Relaxed surfaces of Co4V3Sc3Cr2O16 (P1)

Miller indices refer to the conventional cell with roughly a = 6.0 Å, b = 6.0 Å, c = 8.5 Å, alpha = 90.1°, beta = 89.8°, gamma = 89.9°. A slab's termination, or an adsorbate's site, needn't be the most stable one. Unless it was free, the lattice is the bulk crystal's, which may come from another functional.

A (001) slab (4 Co, 2 Cr, 16 O, 3 Sc and 3 V atoms), relaxed in r2SCAN with the first 14 atoms held:
28
Lattice="5.9894 0 0 0.027 6.0301 0 0 0 22.4398" pbc="T T F"
V 1.758 4.495 9.545
O 3.289 1.534 10.483
Sc 4.688 0.029 10.576
O 0.092 1.563 10.608
V 4.738 2.967 10.559
O 0.175 4.49 10.62
O 3.304 4.45 10.71
Co 1.744 1.481 11.689
O 4.682 3.074 12.594
Sc 0.262 4.432 12.749
Cr 3.258 4.461 12.735
O 4.703 5.848 12.685
O 1.836 3.081 12.832
O 1.822 5.85 12.787
Co 4.561 4.582 8.099
O 4.652 0.327 8.416
O 1.719 2.911 8.535
O 1.734 0.11 8.639
Co 0.308 1.548 8.599
Cr 3.079 1.518 8.593
O 4.576 2.833 8.556
Co 4.775 1.509 13.873
V 1.845 2.936 14.698
O 3.145 4.386 14.658
O 0.498 1.517 14.769
O 0.623 4.302 14.845
Sc 1.877 6.007 14.82
O 3.103 1.614 14.963

A (001) slab (4 Co, 2 Cr, 16 O, 3 Sc and 3 V atoms), relaxed in r2SCAN with the first 14 atoms held:
28
Lattice="5.9894 0 0 0.027 6.0301 0 0 0 22.4398" pbc="T T F"
Co 4.561 4.582 6.849
O 4.652 0.327 7.166
Co 0.308 1.548 7.349
Cr 3.079 1.518 7.343
O 4.576 2.833 7.306
O 1.719 2.911 7.285
O 1.734 0.11 7.389
V 1.758 4.495 8.295
O 3.289 1.534 9.233
Sc 4.688 0.029 9.326
V 4.738 2.967 9.309
O 0.092 1.563 9.358
O 0.175 4.49 9.37
O 3.304 4.45 9.46
Co 1.72 1.445 10.407
O 4.689 3.071 11.342
O 4.7 5.88 11.431
O 1.855 3.062 11.542
Sc 0.198 4.457 11.542
Cr 3.274 4.477 11.464
O 1.823 5.847 11.533
Co 4.782 1.526 12.632
V 1.867 2.926 13.402
O 3.16 4.382 13.385
O 0.512 1.514 13.499
O 0.636 4.295 13.588
Sc 1.891 6.001 13.562
O 3.113 1.61 13.714

A (001) slab with CO added as an adsorbate (1 C, 4 Co, 2 Cr, 17 O, 3 Sc and 3 V atoms), relaxed in r2SCAN with the first 14 atoms held:
30
Lattice="5.9894 0 0 0.027 6.0301 0 0 0 22.4398" pbc="T T F"
Co 4.561 4.582 6.849
O 4.652 0.327 7.166
Co 0.308 1.548 7.349
Cr 3.079 1.518 7.343
O 4.576 2.833 7.306
O 1.719 2.911 7.285
O 1.734 0.11 7.389
V 1.758 4.495 8.295
O 3.289 1.534 9.233
Sc 4.688 0.029 9.326
V 4.738 2.967 9.309
O 0.092 1.563 9.358
O 0.175 4.49 9.37
O 3.304 4.45 9.46
Co 1.727 1.503 10.458
O 4.676 3.065 11.312
O 4.696 5.884 11.405
Cr 3.253 4.473 11.478
O 1.815 5.861 11.491
O 1.834 3.099 11.567
Sc 0.21 4.437 11.59
Co 4.798 1.519 12.597
O 3.156 4.439 13.395
Sc 1.844 0.043 13.508
O 0.509 1.591 13.502
O 3.15 1.631 13.62
V 1.886 3 13.584
O 0.596 4.437 13.567
C 1.811 3.048 15.672
O 1.713 3.068 16.801

A (001) slab with CO added as an adsorbate (1 C, 4 Co, 2 Cr, 17 O, 3 Sc and 3 V atoms), relaxed in r2SCAN with the first 14 atoms held:
30
Lattice="5.9894 0 0 0.027 6.0301 0 0 0 22.4398" pbc="T T F"
Co 4.561 4.582 6.849
O 4.652 0.327 7.166
Co 0.308 1.548 7.349
Cr 3.079 1.518 7.343
O 4.576 2.833 7.306
O 1.719 2.911 7.285
O 1.734 0.11 7.389
V 1.758 4.495 8.295
O 3.289 1.534 9.233
Sc 4.688 0.029 9.326
V 4.738 2.967 9.309
O 0.092 1.563 9.358
O 0.175 4.49 9.37
O 3.304 4.45 9.46
Co 1.72 1.432 10.41
O 4.693 3.075 11.339
O 4.699 5.881 11.431
O 1.857 3.058 11.536
Sc 0.206 4.467 11.541
Cr 3.272 4.479 11.462
O 1.823 5.841 11.538
Co 4.779 1.528 12.616
V 1.865 2.916 13.391
O 3.159 4.372 13.387
O 0.507 1.504 13.489
O 0.629 4.272 13.587
Sc 1.907 5.988 13.606
O 3.118 1.604 13.716
C 0.906 0.091 15.935
O 0.196 0.224 16.797

A (001) slab with CO added as an adsorbate (1 C, 4 Co, 2 Cr, 17 O, 3 Sc and 3 V atoms, net moment 4 μB), relaxed in r2SCAN with the first 14 atoms held:
30
Lattice="5.9894 0 0 0.027 6.0301 0 0 0 22.4398" pbc="T T F"
O 3.103 1.614 6.227
O 0.623 4.302 6.345
O 0.498 1.517 6.421
Sc 1.877 6.007 6.37
V 1.845 2.936 6.492
O 3.145 4.386 6.531
Co 4.775 1.509 7.317
O 1.836 3.081 8.357
Sc 0.262 4.432 8.441
O 1.822 5.85 8.403
Cr 3.258 4.461 8.454
O 4.703 5.848 8.505
O 4.682 3.074 8.596
Co 1.744 1.481 9.501
O 0.081 1.565 10.511
O 3.304 4.45 10.505
Sc 4.718 0.002 10.601
V 4.735 2.984 10.627
O 0.217 4.488 10.563
O 3.291 1.526 10.675
V 1.772 4.514 11.764
O 1.773 0.141 12.628
Co 0.332 1.532 12.575
Cr 3.154 1.545 12.563
O 4.633 2.909 12.585
O 4.659 0.25 12.679
O 1.753 2.904 12.698
Co 4.588 4.573 13.561
C 3.924 4.491 15.197
O 3.43 4.444 16.232

A (001) slab (4 Co, 2 Cr, 16 O, 3 Sc and 3 V atoms), relaxed in r2SCAN with the first 14 atoms held:
28
Lattice="5.9894 0 0 0.027 6.0301 0 0 0 22.4398" pbc="T T F"
O 3.103 1.614 6.227
O 0.623 4.302 6.345
O 0.498 1.517 6.421
Sc 1.877 6.007 6.37
V 1.845 2.936 6.492
O 3.145 4.386 6.531
Co 4.775 1.509 7.317
O 1.836 3.081 8.357
Sc 0.262 4.432 8.441
O 1.822 5.85 8.403
Cr 3.258 4.461 8.454
O 4.703 5.848 8.505
O 4.682 3.074 8.596
Co 1.744 1.481 9.501
O 0.072 1.547 10.505
O 3.284 4.436 10.484
O 0.224 4.476 10.537
V 4.742 2.972 10.615
Sc 4.726 6.018 10.606
O 3.292 1.534 10.7
V 1.766 4.498 11.772
O 1.744 0.13 12.62
Co 0.32 1.541 12.553
Cr 3.104 1.519 12.597
O 4.601 2.83 12.622
O 1.729 2.893 12.723
O 4.67 0.321 12.763
Co 4.587 4.577 13.075

A (001) slab (4 Co, 2 Cr, 16 O, 3 Sc and 3 V atoms), relaxed in HSE06+D4 with the first 14 atoms held:
28
Lattice="5.9894 0 0 0.027 6.0301 0 0 0 22.4398" pbc="T T F"
O 3.103 1.614 6.227
O 0.623 4.302 6.345
O 0.498 1.517 6.421
Sc 1.877 6.007 6.37
V 1.845 2.936 6.492
O 3.145 4.386 6.531
Co 4.775 1.509 7.317
O 1.836 3.081 8.357
Sc 0.262 4.432 8.441
O 1.822 5.85 8.403
Cr 3.258 4.461 8.454
O 4.703 5.848 8.505
O 4.682 3.074 8.596
Co 1.744 1.481 9.501
O 0.061 1.544 10.503
O 3.302 4.439 10.467
O 0.216 4.473 10.518
V 4.74 2.966 10.589
Sc 4.74 6.015 10.59
O 3.316 1.52 10.675
V 1.775 4.493 11.745
O 1.771 0.126 12.59
Co 0.313 1.521 12.577
Cr 3.127 1.517 12.559
O 4.609 2.817 12.578
O 4.667 0.302 12.721
O 1.753 2.871 12.68
Co 4.623 4.558 13.101

A (001) slab with CO added as an adsorbate (1 C, 4 Co, 2 Cr, 17 O, 3 Sc and 3 V atoms, net moment 4 μB), relaxed in HSE06+D4 with the first 14 atoms held:
30
Lattice="5.9894 0 0 0.027 6.0301 0 0 0 22.4398" pbc="T T F"
O 3.103 1.614 6.227
O 0.623 4.302 6.345
O 0.498 1.517 6.421
Sc 1.877 6.007 6.37
V 1.845 2.936 6.492
O 3.145 4.386 6.531
Co 4.775 1.509 7.317
O 1.836 3.081 8.357
Sc 0.262 4.432 8.441
O 1.822 5.85 8.403
Cr 3.258 4.461 8.454
O 4.703 5.848 8.505
O 4.682 3.074 8.596
Co 1.744 1.481 9.501
O 0.066 1.557 10.503
O 0.208 4.482 10.541
O 3.313 4.451 10.485
V 4.734 2.98 10.603
Sc 4.75 6.029 10.583
O 3.315 1.521 10.656
V 1.778 4.506 11.736
Cr 3.159 1.534 12.534
O 1.778 0.139 12.594
O 4.651 0.234 12.648
Co 0.31 1.521 12.573
O 4.627 2.884 12.559
O 1.762 2.882 12.663
Co 4.519 4.556 13.55
C 3.618 4.485 15.09
O 2.969 4.454 16.026
